Relaxed crystal structures

Ba(SCN)Cl (P21/m), relaxed in r2SCAN:
{"group": "P2_1/m", "cell": {"a": 5.885, "b": 4.644, "c": 8.732, "beta": 99.21}, "sites": [["Ba", "2e", 0.2099, 0.25, 0.3007], ["C", "2e", 0.3964, 0.25, 0.8457], ["N", "2e", 0.5805, 0.25, 0.8096], ["S", "2e", 0.1415, 0.25, 0.896], ["Cl", "2e", 0.7472, 0.25, 0.4494]]}

BaPd(CN)4 (P4/mmm), relaxed in r2SCAN:
{"group": "P4/mmm", "cell": {"a": 7.514, "c": 3.807}, "sites": [["Pd", "1a", 0, 0, 0], ["Ba", "1d", 0.5, 0.5, 0.5], ["C", "4j", 0.1864, 0.1864, 0], ["N", "4j", 0.2957, 0.2957, 0]]}

Tl4(OCN)Cl3 (P4mm), relaxed in r2SCAN:
{"group": "P4mm", "cell": {"a": 3.793, "c": 17.14}, "sites": [["C", "1a", 0, 0, 0], ["N", "1a", 0, 0, 0.0696], ["O", "1a", 0, 0, 0.9292], ["Tl", "1b", 0.5, 0.5, 0.148], ["Tl", "1b", 0.5, 0.5, 0.377], ["Tl", "1b", 0.5, 0.5, 0.6052], ["Tl", "1b", 0.5, 0.5, 0.8339], ["Cl", "1a", 0, 0, 0.2758], ["Cl", "1a", 0, 0, 0.504], ["Cl", "1a", 0, 0, 0.7323]]}

BaPt(CN)4 (Immm), relaxed in r2SCAN:
{"group": "Immm", "cell": {"a": 9.804, "b": 11.766, "c": 4.446}, "sites": [["Pt", "2a", 0, 0, 0], ["Ba", "2d", 0.5, 0, 0.5], ["C", "4e", 0.2006, 0, 0], ["N", "4e", 0.3194, 0, 0], ["C", "4g", 0, 0.1683, 0], ["N", "4g", 0, 0.2669, 0]]}

Tl4(CO3)F2 (Cm), relaxed in r2SCAN:
{"group": "Cm", "cell": {"a": 15.14, "b": 7.721, "c": 3.438, "beta": 95.53}, "sites": [["C", "2a", 0, 0, 0], ["O", "2a", 0.9145, 0, 0.0441], ["O", "4b", 0.0399, 0.1449, 0.9742], ["Tl", "2a", 0.1696, 0, 0.6326], ["Tl", "4b", 0.8765, 0.2585, 0.474], ["Tl", "2a", 0.6514, 0, 0.3132], ["F", "4b", 0.744, 0.1988, -0.0578]]}

BaPt(CN)4 (C2/m), no spin, relaxed in r2SCAN:
{"group": "C2/m", "cell": {"a": 6.779, "b": 7.352, "c": 8.761, "beta": 113.33}, "sites": [["Ba", "2a", 0, 0, 0], ["Pt", "2c", 0, 0, 0.5], ["C", "8j", 0.4029, 0.319, 0.3189], ["N", "8j", 0.3413, 0.2295, 0.1997]]}

Tl4(OCN)Cl3 (R3m), relaxed in r2SCAN:
{"group": "R3m", "cell": {"a": 9.63, "c": 10.533}, "sites": [["C", "3a", 0, 0, 0], ["N", "3a", 0, 0, 0.114], ["O", "3a", 0, 0, 0.8866], ["Tl", "3a", 0, 0, 0.5954], ["Tl", "9b", 0.52, 0.48, 0.5607], ["Cl", "9b", 0.4792, 0.5208, 0.0679]]}

Tl4(OCN)Cl3 (Cm), relaxed in r2SCAN:
{"group": "Cm", "cell": {"a": 8.998, "b": 9.617, "c": 6.312, "beta": 98.4}, "sites": [["Tl", "2a", 0, 0, 0], ["Tl", "2a", 0.4891, 0, 0.9684], ["Tl", "4b", 0.1485, 0.2228, 0.4527], ["C", "2a", 0.8751, 0, 0.4884], ["O", "2a", 0.758, 0, 0.3711], ["N", "2a", 0.9946, 0, 0.6006], ["Cl", "2a", 0.3935, 0, 0.4735], ["Cl", "4b", 0.2575, 0.269, 0.9148]]}
